Relaxed structures from a DFT study of C2H4 adsorbed on W(110)

They can include metastable forms and reference structures, such as a clean host or a free molecule. Learned potentials proposed many of the starting structures, and made any amorphous part.

A slab (C2H4W64), relaxed in rev-vdW-DF2 with the first 32 atoms held:
70
Lattice="10.9878 0 0 -3.6626 10.3594 0 0 0 22.5" pbc="T T F"
W 0 0 6
W 2.747 0 6
W 5.494 0 6
W 8.241 0 6
W -0.916 2.59 6
W 1.831 2.59 6
W 4.578 2.59 6
W 7.325 2.59 6
W -1.831 5.18 6
W 0.916 5.18 6
W 3.663 5.18 6
W 6.41 5.18 6
W -2.747 7.769 6
W 0 7.769 6
W 2.747 7.769 6
W 5.494 7.769 6
W 0.916 1.295 8.243
W 3.663 1.295 8.243
W 6.41 1.295 8.243
W 9.156 1.295 8.243
W 0 3.885 8.243
W 2.747 3.885 8.243
W 5.494 3.885 8.243
W 8.241 3.885 8.243
W -0.916 6.475 8.243
W 1.831 6.475 8.243
W 4.578 6.475 8.243
W 7.325 6.475 8.243
W -1.831 9.064 8.243
W 0.916 9.064 8.243
W 3.663 9.064 8.243
W 6.41 9.064 8.243
W 5.498 0.005 10.493
W -0.913 2.588 10.489
W 1.838 2.587 10.486
W 4.578 2.602 10.479
W 7.33 2.587 10.495
W -1.827 5.176 10.495
W 0.922 5.176 10.481
W 3.662 5.184 10.488
W 6.411 5.179 10.494
W -0.003 7.764 10.493
W 2.733 7.779 10.501
W 5.49 7.769 10.488
W 8.229 7.766 10.479
W -3.658 10.353 10.486
W -0.904 10.351 10.496
W 4.584 10.355 10.481
W 6.454 1.301 12.631
W -0.906 6.431 12.631
W 0.918 1.293 12.653
W 3.649 1.298 12.678
W 9.169 1.293 12.659
W 0.006 3.873 12.659
W 2.746 3.877 12.658
W 5.492 3.889 12.653
W 8.239 3.886 12.664
W 1.833 6.46 12.655
W 4.579 6.474 12.658
W 7.321 6.475 12.653
W -1.839 9.076 12.678
W 3.677 9.068 12.655
W 6.416 9.068 12.658
W 0.901 9.075 12.767
C -0.423 9.107 14.615
C 0.431 10.312 14.614
H 3.487 0.911 14.743
H -1.527 9.361 14.744
H -0.177 8.289 15.3
H 1.285 10.353 15.299

A slab (C2H4W64), relaxed in rev-vdW-DF2 with the first 32 atoms held:
70
Lattice="10.9878 0 0 -3.6626 10.3594 0 0 0 22.5" pbc="T T F"
W 0 0 6
W 2.747 0 6
W 5.494 0 6
W 8.241 0 6
W -0.916 2.59 6
W 1.831 2.59 6
W 4.578 2.59 6
W 7.325 2.59 6
W -1.831 5.18 6
W 0.916 5.18 6
W 3.663 5.18 6
W 6.41 5.18 6
W -2.747 7.769 6
W 0 7.769 6
W 2.747 7.769 6
W 5.494 7.769 6
W 0.916 1.295 8.243
W 3.663 1.295 8.243
W 6.41 1.295 8.243
W 9.156 1.295 8.243
W 0 3.885 8.243
W 2.747 3.885 8.243
W 5.494 3.885 8.243
W 8.241 3.885 8.243
W -0.916 6.475 8.243
W 1.831 6.475 8.243
W 4.578 6.475 8.243
W 7.325 6.475 8.243
W -1.831 9.064 8.243
W 0.916 9.064 8.243
W 3.663 9.064 8.243
W 6.41 9.064 8.243
W 0 0.003 10.487
W 2.748 0 10.494
W 1.827 2.592 10.489
W 4.562 2.58 10.471
W 7.317 2.593 10.503
W 10.064 2.599 10.496
W -1.833 5.181 10.501
W 0.916 5.18 10.489
W 3.666 5.173 10.496
W 6.412 5.175 10.491
W -2.728 7.786 10.465
W 0.006 7.768 10.491
W 2.753 7.763 10.492
W 5.497 7.761 10.491
W 1.835 10.353 10.491
W 4.579 10.356 10.481
W 3.673 1.31 12.647
W 6.412 1.259 12.639
W 7.345 6.511 12.646
W -1.821 9.067 12.646
W 6.402 9.082 12.644
W 0.919 1.297 12.654
W 9.144 1.285 12.663
W 8.262 3.831 12.731
W -0.007 3.884 12.666
W 2.751 3.888 12.657
W 5.52 3.887 12.717
W -0.916 6.467 12.658
W 1.844 6.469 12.659
W 4.583 6.458 12.693
W 3.684 9.035 12.661
W 0.919 9.059 12.658
C 6.087 5.593 14.407
C 6.637 4.188 14.567
H 6.959 6.339 14.619
H 7.755 4.212 14.788
H 5.324 5.907 15.144
H 6.208 3.555 15.357

A slab (C2H4W64), relaxed in rev-vdW-DF2 with the first 32 atoms held:
70
Lattice="10.9878 0 0 -3.6626 10.3594 0 0 0 22.5" pbc="T T F"
W 0 0 6
W 2.747 0 6
W 5.494 0 6
W 8.241 0 6
W -0.916 2.59 6
W 1.831 2.59 6
W 4.578 2.59 6
W 7.325 2.59 6
W -1.831 5.18 6
W 0.916 5.18 6
W 3.663 5.18 6
W 6.41 5.18 6
W -2.747 7.769 6
W 0 7.769 6
W 2.747 7.769 6
W 5.494 7.769 6
W 0.916 1.295 8.243
W 3.663 1.295 8.243
W 6.41 1.295 8.243
W 9.156 1.295 8.243
W 0 3.885 8.243
W 2.747 3.885 8.243
W 5.494 3.885 8.243
W 8.241 3.885 8.243
W -0.916 6.475 8.243
W 1.831 6.475 8.243
W 4.578 6.475 8.243
W 7.325 6.475 8.243
W -1.831 9.064 8.243
W 0.916 9.064 8.243
W 3.663 9.064 8.243
W 6.41 9.064 8.243
W 2.749 0.001 10.496
W 10.985 -0.001 10.489
W -0.914 2.589 10.484
W 1.833 2.591 10.493
W 4.58 2.576 10.479
W 7.324 2.59 10.494
W 0.915 5.182 10.483
W 3.666 5.176 10.492
W 6.404 5.177 10.485
W 9.147 5.192 10.5
W -2.737 7.779 10.472
W 0.004 7.766 10.49
W 2.75 7.769 10.485
W 5.508 7.759 10.499
W 1.835 10.358 10.491
W 4.578 10.357 10.486
W 8.293 3.844 12.647
W 2.736 3.883 12.641
W -1.831 9.052 12.644
W 6.412 9.068 12.647
W 0.922 1.289 12.658
W 3.67 1.299 12.655
W 6.416 1.302 12.663
W 9.164 1.287 12.66
W 0.005 3.883 12.66
W 5.528 3.891 12.682
W -0.906 6.468 12.657
W 1.835 6.47 12.661
W 4.536 6.499 12.668
W 0.923 9.066 12.656
W 3.663 9.066 12.66
W 7.33 6.451 12.791
C 5.793 5.56 14.371
H 5.619 4.471 14.694
H 4.892 6.143 14.756
C 7.074 6.097 14.932
H 7.718 5.353 15.414
H 6.969 7.002 15.542

A slab (C2H4W64), relaxed in rev-vdW-DF2 with the first 32 atoms held:
70
Lattice="10.9878 0 0 -3.6626 10.3594 0 0 0 22.5" pbc="T T F"
W 0 0 6
W 2.747 0 6
W 5.494 0 6
W 8.241 0 6
W -0.916 2.59 6
W 1.831 2.59 6
W 4.578 2.59 6
W 7.325 2.59 6
W -1.831 5.18 6
W 0.916 5.18 6
W 3.663 5.18 6
W 6.41 5.18 6
W -2.747 7.769 6
W 0 7.769 6
W 2.747 7.769 6
W 5.494 7.769 6
W 0.916 1.295 8.243
W 3.663 1.295 8.243
W 6.41 1.295 8.243
W 9.156 1.295 8.243
W 0 3.885 8.243
W 2.747 3.885 8.243
W 5.494 3.885 8.243
W 8.241 3.885 8.243
W -0.916 6.475 8.243
W 1.831 6.475 8.243
W 4.578 6.475 8.243
W 7.325 6.475 8.243
W -1.831 9.064 8.243
W 0.916 9.064 8.243
W 3.663 9.064 8.243
W 6.41 9.064 8.243
W 0.006 0 10.489
W 2.745 0.002 10.488
W 5.493 0 10.494
W 1.823 2.596 10.494
W 4.575 2.591 10.488
W 7.314 2.59 10.48
W 10.06 2.588 10.476
W -1.822 5.173 10.495
W 0.913 5.192 10.476
W 3.665 5.175 10.489
W 6.411 5.175 10.491
W -2.742 7.769 10.491
W -0.004 7.78 10.48
W 2.749 7.771 10.491
W 5.493 7.77 10.49
W 4.578 10.357 10.491
W 9.157 1.284 12.631
W 1.842 6.478 12.631
W 7.279 6.507 12.648
W 0.922 1.278 12.657
W 3.664 1.294 12.653
W 6.412 1.308 12.654
W 0.033 3.862 12.728
W 2.765 3.885 12.658
W 5.506 3.897 12.665
W 8.243 3.904 12.686
W -0.932 6.466 12.686
W 4.575 6.483 12.666
W -1.839 9.049 12.665
W 0.904 9.058 12.654
W 3.657 9.069 12.661
W 6.401 9.065 12.666
C -1.187 4.724 14.423
H -1.161 5.814 14.75
H 8.783 4.336 14.751
C -0.047 3.92 14.94
H -0.315 2.991 15.452
H 0.739 4.482 15.451

A slab (C2H4W64), relaxed in rev-vdW-DF2 with the first 32 atoms held:
70
Lattice="10.9878 0 0 -3.6626 10.3594 0 0 0 22.5" pbc="T T F"
W 0 0 6
W 2.747 0 6
W 5.494 0 6
W 8.241 0 6
W -0.916 2.59 6
W 1.831 2.59 6
W 4.578 2.59 6
W 7.325 2.59 6
W -1.831 5.18 6
W 0.916 5.18 6
W 3.663 5.18 6
W 6.41 5.18 6
W -2.747 7.769 6
W 0 7.769 6
W 2.747 7.769 6
W 5.494 7.769 6
W 0.916 1.295 8.243
W 3.663 1.295 8.243
W 6.41 1.295 8.243
W 9.156 1.295 8.243
W 0 3.885 8.243
W 2.747 3.885 8.243
W 5.494 3.885 8.243
W 8.241 3.885 8.243
W -0.916 6.475 8.243
W 1.831 6.475 8.243
W 4.578 6.475 8.243
W 7.325 6.475 8.243
W -1.831 9.064 8.243
W 0.916 9.064 8.243
W 3.663 9.064 8.243
W 6.41 9.064 8.243
W 2.749 0.003 10.49
W 5.484 0.007 10.5
W 8.24 -0.001 10.484
W 10.979 0.007 10.486
W -0.904 2.579 10.498
W 1.841 2.583 10.5
W 4.589 2.606 10.46
W 7.333 2.586 10.49
W -1.83 5.175 10.491
W 0.915 5.179 10.484
W 3.656 5.187 10.49
W 6.411 5.182 10.492
W 0.01 7.764 10.486
W 2.732 7.777 10.498
W 5.489 7.769 10.491
W 8.234 7.76 10.481
W 6.437 1.306 12.639
W 2.748 3.914 12.639
W 5.492 3.882 12.636
W -1.887 8.986 12.586
W 0.936 1.28 12.73
W 3.645 1.27 12.707
W 9.181 1.291 12.666
W 0.013 3.878 12.659
W 8.244 3.884 12.659
W -0.906 6.451 12.656
W 1.819 6.496 12.666
W 4.577 6.478 12.659
W 7.315 6.461 12.662
W 0.895 9.079 12.73
W 3.651 9.075 12.659
W 6.384 9.065 12.656
C 3.757 0.123 14.64
C 2.525 0.995 14.64
H 1.568 0.446 14.843
H -0.105 9.398 14.843
H 4.55 0.468 15.313
H 2.586 1.858 15.313
